Relaxed structures from a DFT study of a Si dangling bond (backed by three Si) near the interface of SiO2 on Si(001) under 1.5% biaxial tension

They can include metastable forms and reference structures, such as a clean host or a free molecule. Learned potentials proposed many of the starting structures, and made any amorphous part.

A periodic cell (H5O69Si133, net moment 1 μB), relaxed in HSE06:
207
Lattice="11.0519 0 0 0 11.0519 0 0.5807 0.1501 29.684" pbc="T T T"
O 2.864 8.309 0.185
O 8.449 2.739 0.29
Si 1.709 7.207 0.633
Si 3.986 9.44 0.648
Si 1.328 1.266 0.718
Si 4.472 4.192 0.661
Si 9.311 9.24 0.731
Si 7.359 1.597 0.786
Si 9.569 3.808 0.872
Si 7.621 7.491 0.865
Si 2.884 5.505 1.868
Si 5.671 8.313 1.928
Si 8.453 5.576 1.998
Si 0.101 8.319 1.963
Si 2.866 11.055 1.986
Si 5.759 2.811 2.053
Si 8.429 11.001 2.068
Si 0.067 2.631 2.157
Si 4.293 1.395 3.307
Si 1.521 4.133 3.296
Si 4.303 6.866 3.26
Si 1.474 9.691 3.344
Si 7.079 4.212 3.398
Si 9.87 6.885 3.358
Si 6.963 9.695 3.368
Si 9.786 1.271 3.485
Si 2.903 8.269 4.612
Si 8.411 8.281 4.646
Si 5.629 0.032 4.713
Si 2.906 2.769 4.654
Si 8.429 2.762 4.717
Si 0.181 5.502 4.695
Si 5.648 5.545 4.701
Si 0.144 11.002 4.783
Si 1.528 1.388 6.034
Si 4.275 4.147 6.026
Si 9.835 4.128 6.037
Si 1.552 6.901 6.016
Si 7.044 6.922 6.028
Si 4.251 9.66 6.005
Si 7.028 1.4 6.05
Si 9.776 9.628 6.057
Si 8.432 5.516 7.35
Si 0.147 2.751 7.39
Si 5.654 2.779 7.376
Si 2.91 5.528 7.382
Si 5.65 8.304 7.363
Si 11.189 8.257 7.359
Si 2.889 11.043 7.362
Si 8.413 11.053 7.38
Si 4.269 1.388 8.689
Si 9.801 1.374 8.735
Si 1.53 4.134 8.72
Si 7.053 4.15 8.712
Si 4.289 6.917 8.73
Si 9.816 6.879 8.7
Si 1.5 9.66 8.7
Si 7.018 9.686 8.72
Si 11.191 5.502 10.047
Si 8.416 8.267 10.009
Si 5.629 11.089 10.045
Si 2.92 2.759 10.057
Si 8.415 2.768 10.076
Si 5.686 5.53 10.059
Si 2.884 8.304 10.06
Si 11.187 11.031 10.061
Si 1.544 1.363 11.385
Si 6.983 1.413 11.413
Si 4.313 4.145 11.403
Si 9.817 4.146 11.415
Si 1.522 6.874 11.386
Si 7.065 6.911 11.404
Si 9.775 9.629 11.36
Si 4.248 9.728 11.393
Si 11.226 2.742 12.698
Si 2.952 5.529 12.732
Si 11.133 8.21 12.691
Si 5.654 8.339 12.662
Si 8.343 11 12.651
Si 5.649 2.811 12.837
Si 8.444 5.532 12.777
Si 2.891 11.081 12.811
Si 9.751 1.327 13.886
Si 1.581 4.116 14.043
Si 4.333 6.991 14.035
Si 1.454 9.575 13.986
Si 6.985 9.665 14.073
Si 4.266 1.434 14.222
Si 7.07 4.217 14.183
Si 9.808 6.889 14.167
Si 11.03 10.911 15.206
Si 8.518 2.708 15.331
Si 11.273 5.457 15.4
Si 2.857 8.281 15.359
Si 8.364 8.309 15.447
Si 5.824 5.836 15.471
Si 5.674 11.064 15.487
Si 3.075 3.029 15.571
O 1.032 0.874 15.942
Si 10.269 3.687 16.573
Si 7.391 1.167 16.71
Si 4.253 4.703 16.676
Si 1.805 6.639 16.709
Si 4.098 9.751 16.689
Si 9.507 9.899 16.687
Si 0.822 2.039 17.044
O 2.337 2.635 17.031
Si 7.005 7.227 17.047
O 3.036 5.68 17.232
O 8.465 11.071 17.213
H 3.196 10.677 17.429
O 5.086 4.056 17.92
H 9.851 4.081 17.933
O 6.864 2.062 17.973
O 1.023 7.279 17.99
O 10.12 9.103 17.986
Si 5.491 8.659 18.174
O 11.381 1.283 18.384
Si 6.402 3.463 18.642
O 7.633 4.535 18.661
O 9.651 6.558 18.738
Si 10.728 7.786 18.721
Si 8.082 6.097 18.91
O 6.1 9.947 19.014
O 4.905 7.639 19.328
Si 11.123 1.243 19.971
O 5.936 3.146 20.14
O 11.157 8.268 20.205
O 9.529 1.183 20.32
O 0.746 2.582 20.546
O 7.822 6.35 20.507
Si 5.799 10.531 20.501
O 0.71 10.907 20.537
O 4.835 0.773 20.55
O 3.354 2.905 20.791
Si 4.698 7.789 20.932
Si 4.839 2.332 20.995
O 1.757 4.982 21.136
O 7.213 11.001 21.104
O 3.173 7.343 21.249
Si 11.094 9.568 21.168
O 5.051 9.333 21.316
Si 8.757 0.245 21.407
Si 1.903 3.359 21.356
O 9.53 9.879 21.461
O 5.666 6.828 21.79
Si 2.442 6.136 22.047
Si 7.135 6.186 21.97
O 7.049 4.632 22.447
O 5.342 2.535 22.52
O 0.796 9.243 22.551
O 8.851 0.987 22.827
O 1.667 2.912 22.884
O 3.583 5.341 22.872
O 1.395 6.76 23.103
O 7.903 7.018 23.131
Si 6.295 3.527 23.375
H 2.085 3.391 23.604
Si 0.711 8.101 23.689
O 10.236 7.766 24.025
O 7.311 2.587 24.214
Si 8.222 1.247 24.279
O 5.379 4.341 24.433
Si 4.014 5.191 24.407
Si 8.77 7.313 24.467
O 7.356 10.977 24.709
O 1.435 8.615 25.025
O 2.781 4.354 25.064
O 4.218 6.647 25.06
O 9.476 1.533 25.263
O 8.877 5.927 25.316
O 8.15 8.524 25.371
O 5.628 8.906 25.471
H 2.902 10.63 25.479
Si 7.05 9.689 25.663
O 0.819 2.761 25.913
Si 2.241 9.489 26.123
Si 4.707 7.741 26.15
Si 10.37 2.29 26.372
Si 2.104 3.643 26.35
O 9.573 3.674 26.737
O 3.392 8.492 26.743
Si 9.163 5.255 26.763
O 3.256 2.722 27.008
O 5.507 4.178 27.157
O 5.559 6.88 27.249
O 1.203 10.078 27.232
O 7.028 10.333 27.16
O 1.684 4.817 27.362
O 10.396 6.085 27.441
O 10.606 1.168 27.535
O 5.456 1.465 27.49
O 7.795 5.437 27.613
Si 4.699 2.878 27.72
Si 6.197 5.498 27.829
Si 6.252 0.24 28.213
Si 11.278 10.902 28.233
Si 0.627 5.584 28.304
O 10.166 9.879 28.847
O 1.448 6.782 29.017
O 5.206 10.354 29.026
O 7.331 0.951 29.179
O 4.489 3.208 29.292
H 2.492 2.331 29.419
O 11.097 4.516 29.354
O 5.904 5.421 29.426
O 1.039 0.323 29.543

A periodic cell (H5O69Si133, charge -1), relaxed in HSE06:
207
Lattice="11.0519 0 0 0 11.0519 0 0.5807 0.1501 29.684" pbc="T T T"
O 2.865 8.308 0.198
O 8.442 2.746 0.306
Si 7.55 7.433 0.547
Si 1.704 7.213 0.648
Si 1.327 1.282 0.744
Si 4.467 4.177 0.679
Si 9.235 9.175 0.734
Si 4.013 9.418 0.675
Si 7.362 1.598 0.809
Si 9.536 3.846 0.901
Si 2.887 5.509 1.878
Si 8.402 5.66 1.945
Si 5.747 8.278 1.885
Si 0.08 8.325 1.957
Si 2.872 11.052 1.993
Si 5.765 2.815 2.075
Si 8.431 10.989 2.068
Si 0.045 2.646 2.169
Si 4.326 6.89 3.241
Si 4.293 1.397 3.318
Si 1.518 4.137 3.302
Si 9.857 6.873 3.335
Si 1.468 9.686 3.339
Si 7.101 4.245 3.38
Si 6.946 9.693 3.35
Si 9.771 1.272 3.488
Si 2.909 8.274 4.601
Si 8.408 8.284 4.617
Si 5.638 0.038 4.712
Si 2.905 2.774 4.657
Si 8.426 2.778 4.711
Si 0.18 5.516 4.689
Si 5.649 5.553 4.689
Si 0.141 11.004 4.776
Si 1.525 1.39 6.03
Si 7.027 1.414 6.047
Si 9.838 4.138 6.031
Si 4.278 4.157 6.019
Si 1.557 6.907 6.008
Si 7.047 6.931 6.015
Si 9.769 9.627 6.042
Si 4.253 9.667 5.999
Si 8.432 5.525 7.342
Si 11.188 8.263 7.349
Si 0.145 2.757 7.385
Si 5.655 2.789 7.374
Si 2.913 5.536 7.377
Si 5.653 8.309 7.355
Si 2.89 11.047 7.357
Si 8.414 11.058 7.37
Si 4.269 1.394 8.683
Si 9.801 1.378 8.729
Si 1.531 4.14 8.714
Si 7.054 4.159 8.708
Si 4.293 6.923 8.725
Si 9.817 6.886 8.693
Si 1.498 9.665 8.693
Si 7.02 9.691 8.713
Si 11.192 5.507 10.041
Si 8.417 8.273 10.005
Si 5.63 11.094 10.039
Si 2.921 2.764 10.052
Si 8.415 2.772 10.07
Si 5.688 5.538 10.057
Si 2.884 8.308 10.053
Si 11.187 11.035 10.057
Si 1.545 1.368 11.381
Si 6.984 1.417 11.409
Si 4.315 4.15 11.398
Si 9.818 4.15 11.409
Si 1.523 6.879 11.381
Si 7.067 6.918 11.402
Si 9.776 9.634 11.358
Si 4.249 9.732 11.388
Si 8.345 11.005 12.649
Si 11.226 2.747 12.693
Si 2.953 5.533 12.727
Si 11.133 8.215 12.688
Si 5.654 8.344 12.659
Si 5.649 2.815 12.833
Si 8.445 5.535 12.774
Si 2.891 11.085 12.806
Si 9.753 1.332 13.884
Si 1.582 4.119 14.04
Si 4.334 6.995 14.032
Si 1.454 9.579 13.984
Si 6.984 9.668 14.07
Si 4.267 1.437 14.219
Si 7.071 4.22 14.18
Si 9.809 6.893 14.164
Si 11.029 10.913 15.204
Si 8.518 2.711 15.33
Si 11.273 5.46 15.398
Si 2.857 8.284 15.357
Si 8.362 8.31 15.446
Si 5.824 5.838 15.469
Si 5.674 11.067 15.487
Si 3.075 3.031 15.567
O 1.03 0.87 15.954
Si 10.269 3.69 16.571
Si 7.391 1.169 16.708
Si 4.253 4.705 16.673
Si 1.805 6.64 16.705
Si 4.099 9.751 16.689
Si 9.505 9.899 16.683
Si 0.822 2.043 17.046
O 2.336 2.638 17.031
Si 7.004 7.228 17.048
O 3.037 5.682 17.232
O 8.465 11.073 17.214
H 3.199 10.675 17.435
O 5.085 4.058 17.921
H 9.854 4.083 17.933
O 6.864 2.063 17.974
O 1.023 7.279 17.989
O 10.12 9.105 17.984
Si 5.488 8.656 18.176
O 11.385 1.296 18.393
Si 6.4 3.464 18.641
O 7.631 4.535 18.664
O 9.651 6.56 18.738
Si 10.728 7.788 18.719
Si 8.081 6.098 18.913
O 6.097 9.944 19.017
O 4.902 7.637 19.332
Si 11.126 1.245 19.979
O 5.935 3.143 20.139
O 11.159 8.269 20.202
O 9.533 1.183 20.327
O 7.827 6.347 20.511
Si 5.801 10.527 20.505
O 0.714 10.906 20.537
O 4.839 0.77 20.558
O 0.75 2.579 20.564
O 3.357 2.9 20.799
Si 4.7 7.783 20.938
Si 4.844 2.329 21.003
O 7.218 10.994 21.101
O 1.761 4.978 21.15
Si 11.099 9.566 21.17
O 3.178 7.335 21.261
O 5.055 9.328 21.321
Si 8.76 0.242 21.413
Si 1.91 3.356 21.373
O 9.535 9.877 21.46
O 5.671 6.82 21.79
Si 7.143 6.182 21.978
Si 2.446 6.132 22.066
O 7.057 4.627 22.449
O 5.351 2.533 22.524
O 0.805 9.24 22.549
O 8.849 0.982 22.831
O 1.679 2.906 22.899
O 3.582 5.333 22.889
O 1.394 6.761 23.11
O 7.908 7.017 23.135
Si 6.304 3.524 23.385
H 2.087 3.383 23.627
Si 0.713 8.106 23.698
O 10.234 7.78 24.017
O 7.318 2.58 24.217
Si 8.226 1.236 24.291
O 5.387 4.341 24.435
Si 4.017 5.185 24.428
Si 8.775 7.313 24.477
O 7.357 10.968 24.712
O 1.438 8.623 25.027
O 2.791 4.342 25.083
O 4.218 6.648 25.061
O 9.488 1.517 25.261
O 8.896 5.924 25.31
O 8.15 8.523 25.374
O 5.629 8.9 25.484
H 2.903 10.628 25.499
Si 7.05 9.687 25.683
O 0.827 2.746 25.906
Si 2.238 9.489 26.144
Si 4.708 7.735 26.165
Si 10.381 2.276 26.377
Si 2.104 3.629 26.371
O 9.585 3.661 26.718
O 3.388 8.483 26.748
Si 9.166 5.24 26.761
O 3.247 2.7 27.025
O 5.47 4.176 27.16
O 1.195 10.069 27.242
O 7.03 10.343 27.167
O 5.554 6.865 27.25
O 1.674 4.802 27.375
O 10.399 6.069 27.435
O 10.611 1.159 27.537
O 5.455 1.458 27.493
O 7.776 5.374 27.566
Si 4.692 2.865 27.738
Si 6.192 5.483 27.838
Si 6.25 0.238 28.236
Si 0.621 5.578 28.323
Si 11.277 10.897 28.261
O 10.169 9.891 28.873
O 1.454 6.774 29.021
O 5.203 10.351 29.038
O 7.325 0.962 29.193
O 4.492 3.183 29.311
O 11.085 4.514 29.369
O 5.894 5.391 29.427
O 1.071 0.344 29.532
H 2.486 2.373 29.467

A periodic cell (H11O138Si266, charge +1), relaxed in HSE06:
415
Lattice="11.0519 11.0519 0 -11.0519 11.0519 0 0.5807 0.1501 29.684" pbc="T T T"
O -8.177 8.316 0.182
O 2.861 8.313 0.182
O -2.598 2.744 0.28
O -2.6 13.803 0.294
Si 1.692 7.213 0.623
Si -7.051 9.448 0.646
Si 3.953 9.469 0.624
Si 4.474 15.232 0.642
Si 1.729 18.259 0.618
Si -1.747 9.251 0.726
Si -9.73 12.31 0.703
Si 1.322 12.323 0.707
Si -6.579 15.26 0.658
Si -1.669 20.36 0.749
Si -3.454 7.497 0.776
Si -3.688 12.647 0.783
Si 7.357 12.662 0.767
Si -1.48 3.819 0.862
Si -1.454 14.84 0.86
Si -3.387 18.6 1.168
Si 2.871 5.509 1.86
Si -5.367 8.328 1.929
Si 2.899 16.559 1.858
Si -2.601 5.597 1.971
Si 0.092 8.33 1.962
Si 5.604 8.32 1.956
Si -8.182 11.061 1.977
Si 2.855 11.067 1.99
Si -5.301 13.856 2.042
Si 5.763 13.865 2.047
Si -2.592 16.574 2.046
Si 0.134 19.379 1.969
Si 0.077 2.643 2.143
Si -2.619 11.006 2.074
Si 8.443 11.033 2.07
Si 0.078 13.68 2.17
Si 1.518 4.138 3.294
Si 4.272 6.847 3.281
Si -6.739 6.873 3.25
Si 1.469 9.693 3.342
Si -6.761 12.448 3.304
Si 4.299 12.45 3.295
Si 1.532 15.191 3.285
Si -3.968 4.226 3.379
Si -1.184 6.885 3.353
Si -9.561 9.707 3.35
Si -4.091 9.709 3.377
Si 7 9.695 3.368
Si -3.999 15.234 3.422
Si -1.173 17.966 3.369
Si -1.266 12.325 3.49
Si 9.806 12.344 3.486
Si -8.141 8.269 4.611
Si -2.64 8.286 4.649
Si 2.888 8.273 4.624
Si -2.624 2.775 4.707
Si -5.401 5.549 4.695
Si 0.171 5.505 4.693
Si -5.427 11.085 4.718
Si 5.618 11.075 4.71
Si -8.148 13.826 4.654
Si -2.624 13.804 4.733
Si 2.91 13.822 4.655
Si 0.181 16.54 4.698
Si -5.412 16.595 4.714
Si -2.628 19.34 4.68
Si 0.145 11.004 4.786
Si 0.15 22.062 4.785
Si -1.219 4.131 6.038
Si -4.009 6.924 6.027
Si 1.54 6.897 6.02
Si -6.801 9.662 6.009
Si 4.249 9.654 6.008
Si -9.521 12.446 6.038
Si 1.53 12.442 6.032
Si 7.034 12.449 6.035
Si -6.784 15.198 6.034
Si -1.222 15.179 6.042
Si 4.279 15.203 6.019
Si -4.013 17.971 6.036
Si 1.549 17.959 6.008
Si -1.274 9.631 6.059
Si -4.032 12.447 6.06
Si -1.261 20.697 6.071
Si 0.146 2.755 7.394
Si -2.622 5.518 7.351
Si 2.905 5.531 7.389
Si -5.402 8.304 7.366
Si 0.134 8.258 7.365
Si 5.65 8.306 7.372
Si -8.163 11.045 7.367
Si -2.639 11.05 7.388
Si 2.89 11.047 7.365
Si 8.413 11.059 7.387
Si -5.4 13.832 7.384
Si 0.15 13.803 7.395
Si 5.653 13.826 7.369
Si -2.619 16.569 7.358
Si 2.907 16.578 7.379
Si 0.141 19.31 7.367
Si 1.527 4.136 8.726
Si -1.239 6.879 8.703
Si 4.286 6.918 8.735
Si -4.035 9.684 8.725
Si 1.501 9.66 8.7
Si 7.019 9.689 8.724
Si -6.785 12.44 8.694
Si -1.252 12.427 8.737
Si 4.271 12.441 8.688
Si 9.802 12.432 8.739
Si -4.001 15.203 8.716
Si 1.53 15.188 8.721
Si 7.053 15.198 8.707
Si -1.235 17.934 8.704
Si 4.285 17.97 8.728
Si 1.502 20.714 8.704
Si -2.637 8.265 10.015
Si -2.635 19.321 10.016
Si 0.138 5.505 10.054
Si 2.883 8.306 10.066
Si 0.136 11.031 10.063
Si -5.423 11.09 10.051
Si 5.629 11.092 10.051
Si -8.133 13.811 10.063
Si -2.637 13.822 10.082
Si 2.921 13.811 10.06
Si 8.413 13.823 10.082
Si -5.367 16.584 10.065
Si 0.14 16.556 10.053
Si 5.683 16.579 10.056
Si 2.884 19.356 10.065
Si 0.134 22.083 10.065
Si -1.237 4.148 11.418
Si -3.989 6.907 11.403
Si 1.522 6.876 11.391
Si 7.065 6.912 11.407
Si -1.276 9.63 11.362
Si 9.776 9.632 11.365
Si -6.804 9.728 11.396
Si 4.247 9.73 11.396
Si -9.509 12.415 11.388
Si 1.544 12.415 11.385
Si -4.07 12.468 11.417
Si 6.982 12.469 11.418
Si -6.74 15.197 11.405
Si -1.236 15.2 11.417
Si 4.313 15.196 11.404
Si 1.522 17.928 11.391
Si 0.171 2.741 12.701
Si 2.951 5.527 12.738
Si 0.081 8.213 12.698
Si -5.4 8.336 12.665
Si 5.652 8.34 12.666
Si -2.708 11.002 12.653
Si 8.343 11.002 12.655
Si 0.173 13.793 12.699
Si 2.952 16.579 12.737
Si 0.082 19.265 12.698
Si -2.611 5.531 12.783
Si -8.162 11.081 12.814
Si 2.89 11.082 12.814
Si -5.405 13.865 12.845
Si 5.647 13.866 12.845
Si -2.609 16.584 12.782
Si -1.301 12.38 13.887
Si 9.75 12.38 13.889
Si 1.579 4.112 14.048
Si 4.331 6.99 14.036
Si 1.456 9.578 13.989
Si 1.58 15.164 14.047
Si 4.33 18.042 14.037
Si 1.457 20.629 13.991
Si -4.067 9.666 14.071
Si 6.984 9.668 14.074
Si -1.244 6.89 14.169
Si -6.79 12.486 14.225
Si 4.262 12.487 14.226
Si -3.982 15.269 14.187
Si 7.07 15.268 14.189
Si -1.243 17.942 14.169
Si -0.018 10.917 15.211
Si 11.034 10.916 15.212
Si -2.531 13.758 15.335
Si 8.521 13.758 15.338
Si 0.222 5.455 15.405
Si 2.858 8.283 15.364
Si 0.223 16.508 15.403
Si 2.859 19.335 15.366
Si -5.228 5.841 15.477
Si 5.824 5.841 15.476
Si -2.687 8.315 15.45
Si 8.366 8.315 15.451
Si -5.378 11.063 15.489
Si 5.673 11.065 15.491
Si 3.073 3.029 15.579
Si 3.072 14.081 15.58
O 1.039 0.893 15.925
O 1.038 11.946 15.925
Si -0.782 3.688 16.58
Si -0.783 14.742 16.577
Si 4.252 4.708 16.683
Si 1.803 6.642 16.71
Si -6.953 9.754 16.693
Si 4.097 9.754 16.691
Si -1.543 9.905 16.693
Si 9.509 9.904 16.695
Si -3.663 12.22 16.711
Si 7.389 12.22 16.713
Si 4.252 15.76 16.683
Si 1.804 17.693 16.71
Si 0.825 2.041 17.046
O 2.339 2.639 17.042
Si -4.047 7.233 17.048
Si 7.006 7.231 17.048
Si 0.822 13.095 17.045
O 2.337 13.692 17.043
O 3.035 5.684 17.234
O -2.587 11.075 17.215
O 8.464 11.074 17.217
O 3.034 16.735 17.235
H -7.858 10.685 17.424
H 3.193 10.683 17.425
H -1.201 4.082 17.94
O -5.969 15.112 17.927
H -1.204 15.136 17.936
O 5.083 15.11 17.926
O 1.022 7.285 17.989
O -0.933 9.108 17.99
O -4.191 13.118 17.97
O 6.861 13.118 17.973
O 1.02 18.335 17.989
O -0.934 20.159 17.993
Si -5.561 8.662 18.18
Si 5.49 8.662 18.174
O 0.333 1.268 18.376
O 0.324 12.325 18.374
Si -4.652 14.517 18.644
Si 6.402 14.519 18.644
O -3.42 4.538 18.657
O -1.4 6.56 18.734
Si -0.324 7.789 18.723
O -3.421 15.589 18.662
O -1.402 17.612 18.739
Si -0.325 18.839 18.724
Si -2.969 6.1 18.907
Si -2.971 17.15 18.91
O -4.95 9.949 19.019
O 6.098 9.952 19.012
O -6.146 7.64 19.331
O 4.907 7.64 19.327
Si 0.072 1.238 19.964
Si 0.072 12.293 19.963
O -5.114 14.194 20.142
O 5.941 14.202 20.143
O 0.104 8.268 20.207
O 0.107 19.319 20.208
O -1.52 12.236 20.319
O 9.53 12.23 20.31
O 0.744 2.582 20.531
O -3.23 6.355 20.503
Si -5.25 10.531 20.507
Si 5.797 10.535 20.499
O -10.339 10.907 20.54
O 0.714 10.908 20.531
O 4.836 11.83 20.55
O 0.752 13.634 20.528
O -3.233 17.405 20.507
O -6.217 11.822 20.556
O -7.7 13.956 20.781
O 3.359 13.963 20.794
Si -6.352 7.788 20.936
Si 4.695 7.793 20.93
Si -6.216 13.383 20.994
Si 4.843 13.387 20.997
O 1.757 4.982 21.131
O -3.835 11.002 21.109
O 7.213 10.998 21.102
O 1.753 16.035 21.131
O 3.17 7.347 21.244
Si 0.047 9.571 21.167
Si 0.044 20.619 21.169
Si 1.9 3.358 21.344
O -5.994 9.331 21.322
O 5.047 9.338 21.314
Si 1.902 14.412 21.347
O 3.175 18.395 21.254
Si -2.291 11.3 21.408
Si 8.757 11.295 21.399
O -1.515 9.883 21.467
O 9.532 9.878 21.462
O -5.386 6.822 21.792
O 5.663 6.835 21.792
Si 2.441 6.139 22.039
Si -3.913 6.187 21.966
Si -3.921 17.24 21.968
Si 2.442 17.186 22.044
O -3.99 4.633 22.445
O -4.009 15.688 22.448
O 0.806 9.247 22.548
O -5.722 13.593 22.522
O 5.35 13.588 22.522
O 0.794 20.293 22.555
O -2.197 12.046 22.828
O 8.851 12.042 22.817
O 1.662 2.91 22.872
O 3.587 5.349 22.865
O 1.657 13.962 22.874
O 3.58 16.382 22.867
O 1.396 6.759 23.1
O -3.146 7.024 23.125
O 1.4 17.808 23.107
O -3.151 18.07 23.132
Si -4.765 14.582 23.373
Si 6.305 14.581 23.371
H 2.082 3.391 23.589
H 2.083 14.436 23.591
Si 0.716 8.104 23.682
Si 0.712 19.148 23.688
O -0.813 7.779 24.02
O -0.813 18.809 24.03
O -3.751 13.64 24.212
O 7.32 13.644 24.216
Si -2.836 12.303 24.274
Si 8.227 12.3 24.269
Si 4.013 5.197 24.399
O -5.676 15.397 24.437
O 5.39 15.4 24.428
Si 4.019 16.24 24.399
Si -2.276 7.317 24.457
Si -2.283 18.364 24.463
O -3.696 10.976 24.703
O 7.357 10.981 24.706
O 1.439 8.614 25.023
O 4.214 17.699 25.048
O 1.43 19.665 25.03
O 2.777 4.361 25.052
O 4.216 6.648 25.066
O 2.795 15.398 25.067
O -2.159 5.926 25.299
O -1.592 12.594 25.272
O 9.486 12.57 25.253
O -2.184 16.981 25.323
O -2.901 8.521 25.371
O 8.152 8.525 25.37
O -5.423 8.905 25.468
O 5.628 8.91 25.466
H -8.152 10.63 25.482
H 2.9 10.639 25.471
Si -4 9.688 25.655
Si 7.051 9.691 25.651
O 0.838 2.738 25.907
O 0.801 13.83 25.902
Si -6.343 7.737 26.138
Si 4.705 7.748 26.147
Si -8.806 9.483 26.12
Si 2.241 9.496 26.114
Si 2.108 3.646 26.336
Si 2.098 14.692 26.342
Si -0.667 2.277 26.354
Si -0.694 13.353 26.371
O -1.454 3.665 26.717
Si -1.89 5.238 26.738
O -7.656 8.487 26.74
O 3.394 8.505 26.743
O -1.489 14.737 26.756
Si -1.89 16.32 26.769
O 3.226 13.749 27.014
O -7.781 13.795 27
O 5.46 15.222 27.139
O -5.493 6.869 27.235
O 1.203 10.086 27.226
O -4.022 10.338 27.153
O 7.033 10.328 27.156
O -5.517 15.239 27.166
O 1.215 21.119 27.245
O 1.67 4.821 27.341
O 5.559 6.895 27.256
O -0.679 6.079 27.449
O 1.688 15.869 27.359
O -0.651 17.151 27.443
O -0.442 1.156 27.528
O -0.444 12.235 27.539
O -5.589 12.531 27.499
O 5.447 12.511 27.478
O -3.278 5.371 27.559
O -3.242 16.535 27.644
Si -6.344 13.946 27.718
Si 4.674 13.917 27.71
Si 6.184 16.528 27.799
Si -4.848 16.568 27.833
Si 0.224 10.91 28.224
Si 11.278 10.894 28.224
Si -4.791 11.298 28.206
Si 6.255 11.295 28.196
Si 0.62 5.585 28.289
Si 0.638 16.648 28.292
O -0.888 9.891 28.844
O 10.16 9.859 28.84
O 1.442 6.784 29.004
H -3.163 7.391 29.031
O -5.835 10.365 29.027
O 5.212 10.355 29.018
O 1.457 17.845 29.007
O -3.706 12.005 29.172
O 7.331 12.005 29.169
O 0.059 4.513 29.35
O 4.483 14.24 29.288
O -6.572 14.286 29.288
H 2.483 2.286 29.369
H 2.478 13.397 29.414
O 0.052 15.591 29.359
O 5.907 16.45 29.403
O -5.138 16.496 29.437
O 1.038 11.376 29.54
O -10.054 11.356 29.569
